Relaxed structures: Ba2SeH2

Biaxial strain was applied to Ba2SeH2 in the (100) plane. Positive strain is tensile. Indices refer to the conventional cell of the ordered crystal (I4/mmm). The atoms and the rest of the lattice relaxed, so that the only stress is the imposed one.

Ba2SeH2 (I4/mmm), relaxed in WC (GPAW):
{"group": "I4/mmm", "cell": {"a": 4.14, "c": 13.641}, "sites": [["Ba", "4e", 0, 0, 0.3664], ["H", "4d", 0, 0.5, 0.25], ["Se", "2a", 0, 0, 0]]}

Ba2SeH2 (I4/mmm), relaxed in r2SCAN+D3(BJ) (our DFT code):
{"group": "I4/mmm", "cell": {"a": 4.174, "c": 13.717}, "sites": [["Ba", "4e", 0, 0, 0.3661], ["H", "4d", 0, 0.5, 0.25], ["Se", "2a", 0, 0, 0]]}

Ba2SeH2 (I4/mmm), relaxed in HISS (our DFT code):
{"group": "I4/mmm", "cell": {"a": 4.178, "c": 13.792}, "sites": [["Ba", "4e", 0, 0, 0.3656], ["H", "4d", 0, 0.5, 0.25], ["Se", "2a", 0, 0, 0]]}

Ba2SeH2 (I4/mmm), -1% biaxial strain in the (100) plane, relaxed in HSE06 (our DFT code):
{"group": "Immm", "cell": {"a": 4.145, "b": 4.203, "c": 13.699}, "sites": [["Ba", "4i", 0, 0, 0.3657], ["H", "4j", 0, 0.5, 0.2508], ["Se", "2a", 0, 0, 0]]}

Ba2SeH2 (I4/mmm), -1% biaxial strain in the (100) plane, relaxed in PBEsol (our DFT code):
{"group": "Immm", "cell": {"a": 4.087, "b": 4.148, "c": 13.458}, "sites": [["Ba", "4i", 0, 0, 0.3668], ["H", "4j", 0, 0.5, 0.2509], ["Se", "2a", 0, 0, 0]]}

Ba2SeH2 (I4/mmm), -1% biaxial strain in the (100) plane, relaxed in r2SCAN (our DFT code):
{"group": "Immm", "cell": {"a": 4.156, "b": 4.216, "c": 13.674}, "sites": [["Ba", "4i", 0, 0, 0.366], ["H", "4j", 0, 0.5, 0.2508], ["Se", "2a", 0, 0, 0]]}

Ba2SeH2 (I4/mmm), -1% biaxial strain in the (100) plane, relaxed in WC (GPAW):
{"group": "Immm", "cell": {"a": 4.098, "b": 4.16, "c": 13.505}, "sites": [["Ba", "4i", 0, 0, 0.3665], ["H", "4j", 0, 0.5, 0.2509], ["Se", "2a", 0, 0, 0]]}

Ba2SeH2 (I4/mmm), -1% biaxial strain in the (100) plane, relaxed in r2SCAN+D3(BJ) (our DFT code):
{"group": "Immm", "cell": {"a": 4.131, "b": 4.193, "c": 13.584}, "sites": [["Ba", "4i", 0, 0, 0.3661], ["H", "4j", 0, 0.5, 0.2509], ["Se", "2a", 0, 0, 0]]}

Ba2SeH2 (I4/mmm), -1% biaxial strain in the (100) plane, relaxed in HISS (our DFT code):
{"group": "Immm", "cell": {"a": 4.136, "b": 4.195, "c": 13.655}, "sites": [["Ba", "4i", 0, 0, 0.3658], ["H", "4j", 0, 0.5, 0.2508], ["Se", "2a", 0, 0, 0]]}

Ba2SeH2 (I4/mmm), -0.5% biaxial strain in the (100) plane, relaxed in HSE06 (our DFT code):
{"group": "Immm", "cell": {"a": 4.165, "b": 4.194, "c": 13.768}, "sites": [["Ba", "4i", 0, 0, 0.3656], ["H", "4j", 0, 0.5, 0.2504], ["Se", "2a", 0, 0, 0]]}

Ba2SeH2 (I4/mmm), -0.5% biaxial strain in the (100) plane, relaxed in PBEsol (our DFT code):
{"group": "Immm", "cell": {"a": 4.107, "b": 4.138, "c": 13.526}, "sites": [["Ba", "4i", 0, 0, 0.3667], ["H", "4j", 0, 0.5, 0.2505], ["Se", "2a", 0, 0, 0]]}

Ba2SeH2 (I4/mmm), -0.5% biaxial strain in the (100) plane, relaxed in r2SCAN (our DFT code):
{"group": "Immm", "cell": {"a": 4.177, "b": 4.207, "c": 13.743}, "sites": [["Ba", "4i", 0, 0, 0.3659], ["H", "4j", 0, 0.5, 0.2504], ["Se", "2a", 0, 0, 0]]}

Ba2SeH2 (I4/mmm), -0.5% biaxial strain in the (100) plane, relaxed in WC (GPAW):
{"group": "Immm", "cell": {"a": 4.119, "b": 4.15, "c": 13.574}, "sites": [["Ba", "4i", 0, 0, 0.3664], ["H", "4j", 0, 0.5, 0.2505], ["Se", "2a", 0, 0, 0]]}

Ba2SeH2 (I4/mmm), -0.5% biaxial strain in the (100) plane, relaxed in r2SCAN+D3(BJ) (our DFT code):
{"group": "Immm", "cell": {"a": 4.152, "b": 4.183, "c": 13.653}, "sites": [["Ba", "4i", 0, 0, 0.3661], ["H", "4j", 0, 0.5, 0.2504], ["Se", "2a", 0, 0, 0]]}

Ba2SeH2 (I4/mmm), -0.5% biaxial strain in the (100) plane, relaxed in HISS (our DFT code):
{"group": "Immm", "cell": {"a": 4.157, "b": 4.186, "c": 13.724}, "sites": [["Ba", "4i", 0, 0, 0.3657], ["H", "4j", 0, 0.5, 0.2504], ["Se", "2a", 0, 0, 0]]}

Ba2SeH2 (I4/mmm), +0.5% biaxial strain in the (100) plane, relaxed in HSE06 (our DFT code):
{"group": "Immm", "cell": {"a": 4.178, "b": 4.207, "c": 13.906}, "sites": [["Ba", "4i", 0, 0, 0.3655], ["H", "4j", 0, 0.5, 0.2503], ["Se", "2a", 0, 0, 0]]}

Ba2SeH2 (I4/mmm), +0.5% biaxial strain in the (100) plane, relaxed in PBEsol (our DFT code):
{"group": "Immm", "cell": {"a": 4.118, "b": 4.149, "c": 13.662}, "sites": [["Ba", "4i", 0, 0, 0.3666], ["H", "4j", 0, 0.5, 0.2504], ["Se", "2a", 0, 0, 0]]}

Ba2SeH2 (I4/mmm), +0.5% biaxial strain in the (100) plane, relaxed in r2SCAN (our DFT code):
{"group": "Immm", "cell": {"a": 4.189, "b": 4.219, "c": 13.881}, "sites": [["Ba", "4i", 0, 0, 0.3658], ["H", "4j", 0, 0.5, 0.2504], ["Se", "2a", 0, 0, 0]]}

Ba2SeH2 (I4/mmm), +0.5% biaxial strain in the (100) plane, relaxed in WC (GPAW):
{"group": "Immm", "cell": {"a": 4.13, "b": 4.16, "c": 13.71}, "sites": [["Ba", "4i", 0, 0, 0.3663], ["H", "4j", 0, 0.5, 0.2504], ["Se", "2a", 0, 0, 0]]}

Ba2SeH2 (I4/mmm), +0.5% biaxial strain in the (100) plane, relaxed in r2SCAN+D3(BJ) (our DFT code):
{"group": "Immm", "cell": {"a": 4.165, "b": 4.194, "c": 13.79}, "sites": [["Ba", "4i", 0, 0, 0.366], ["H", "4j", 0, 0.5, 0.2504], ["Se", "2a", 0, 0, 0]]}

Ba2SeH2 (I4/mmm), +0.5% biaxial strain in the (100) plane, relaxed in HISS (our DFT code):
{"group": "Immm", "cell": {"a": 4.17, "b": 4.199, "c": 13.862}, "sites": [["Ba", "4i", 0, 0, 0.3656], ["H", "4j", 0, 0.5, 0.2503], ["Se", "2a", 0, 0, 0]]}

Ba2SeH2 (I4/mmm), +1% biaxial strain in the (100) plane, relaxed in HSE06 (our DFT code):
{"group": "Immm", "cell": {"a": 4.171, "b": 4.228, "c": 13.976}, "sites": [["Ba", "4i", 0, 0, 0.3655], ["H", "4j", 0, 0.5, 0.2506], ["Se", "2a", 0, 0, 0]]}

Ba2SeH2 (I4/mmm), +1% biaxial strain in the (100) plane, relaxed in PBEsol (our DFT code):
{"group": "Immm", "cell": {"a": 4.109, "b": 4.169, "c": 13.73}, "sites": [["Ba", "4i", 0, 0, 0.3665], ["H", "4j", 0, 0.5, 0.2508], ["Se", "2a", 0, 0, 0]]}

Ba2SeH2 (I4/mmm), +1% biaxial strain in the (100) plane, relaxed in r2SCAN (our DFT code):
{"group": "Immm", "cell": {"a": 4.181, "b": 4.24, "c": 13.95}, "sites": [["Ba", "4i", 0, 0, 0.3658], ["H", "4j", 0, 0.5, 0.2507], ["Se", "2a", 0, 0, 0]]}

Ba2SeH2 (I4/mmm), +1% biaxial strain in the (100) plane, relaxed in WC (GPAW):
{"group": "Immm", "cell": {"a": 4.121, "b": 4.181, "c": 13.778}, "sites": [["Ba", "4i", 0, 0, 0.3663], ["H", "4j", 0, 0.5, 0.2508], ["Se", "2a", 0, 0, 0]]}

Ba2SeH2 (I4/mmm), +1% biaxial strain in the (100) plane, relaxed in r2SCAN+D3(BJ) (our DFT code):
{"group": "Immm", "cell": {"a": 4.157, "b": 4.215, "c": 13.858}, "sites": [["Ba", "4i", 0, 0, 0.366], ["H", "4j", 0, 0.5, 0.2507], ["Se", "2a", 0, 0, 0]]}

Ba2SeH2 (I4/mmm), +1% biaxial strain in the (100) plane, relaxed in HISS (our DFT code):
{"group": "Immm", "cell": {"a": 4.162, "b": 4.22, "c": 13.931}, "sites": [["Ba", "4i", 0, 0, 0.3655], ["H", "4j", 0, 0.5, 0.2507], ["Se", "2a", 0, 0, 0]]}

Ba2SeH2 (I4/mmm), +1% biaxial strain in the (100) plane, other dimensions held, relaxed in HSE06 (our DFT code):
{"group": "Immm", "cell": {"a": 4.186, "b": 4.228, "c": 13.976}, "sites": [["Ba", "4i", 0, 0, 0.3654], ["H", "4j", 0, 0.5, 0.2505], ["Se", "2a", 0, 0, 0]]}

Ba2SeH2 (I4/mmm), +1% biaxial strain in the (100) plane, other dimensions held, relaxed in PBEsol (our DFT code):
{"group": "Immm", "cell": {"a": 4.128, "b": 4.169, "c": 13.73}, "sites": [["Ba", "4i", 0, 0, 0.3664], ["H", "4j", 0, 0.5, 0.2506], ["Se", "2a", 0, 0, 0]]}

Ba2SeH2 (I4/mmm), +1% biaxial strain in the (100) plane, other dimensions held, relaxed in r2SCAN (our DFT code):
{"group": "Immm", "cell": {"a": 4.198, "b": 4.24, "c": 13.95}, "sites": [["Ba", "4i", 0, 0, 0.3657], ["H", "4j", 0, 0.5, 0.2505], ["Se", "2a", 0, 0, 0]]}

Ba2SeH2 (I4/mmm), +1% biaxial strain in the (100) plane, other dimensions held, relaxed in WC (GPAW):
{"group": "Immm", "cell": {"a": 4.139, "b": 4.181, "c": 13.778}, "sites": [["Ba", "4i", 0, 0, 0.3662], ["H", "4j", 0, 0.5, 0.2506], ["Se", "2a", 0, 0, 0]]}

Ba2SeH2 (I4/mmm), +1% biaxial strain in the (100) plane, other dimensions held, relaxed in r2SCAN+D3(BJ) (our DFT code):
{"group": "Immm", "cell": {"a": 4.173, "b": 4.215, "c": 13.858}, "sites": [["Ba", "4i", 0, 0, 0.3659], ["H", "4j", 0, 0.5, 0.2505], ["Se", "2a", 0, 0, 0]]}

Ba2SeH2 (I4/mmm), +1% biaxial strain in the (100) plane, other dimensions held, relaxed in HISS (our DFT code):
{"group": "Immm", "cell": {"a": 4.178, "b": 4.22, "c": 13.931}, "sites": [["Ba", "4i", 0, 0, 0.3654], ["H", "4j", 0, 0.5, 0.2505], ["Se", "2a", 0, 0, 0]]}
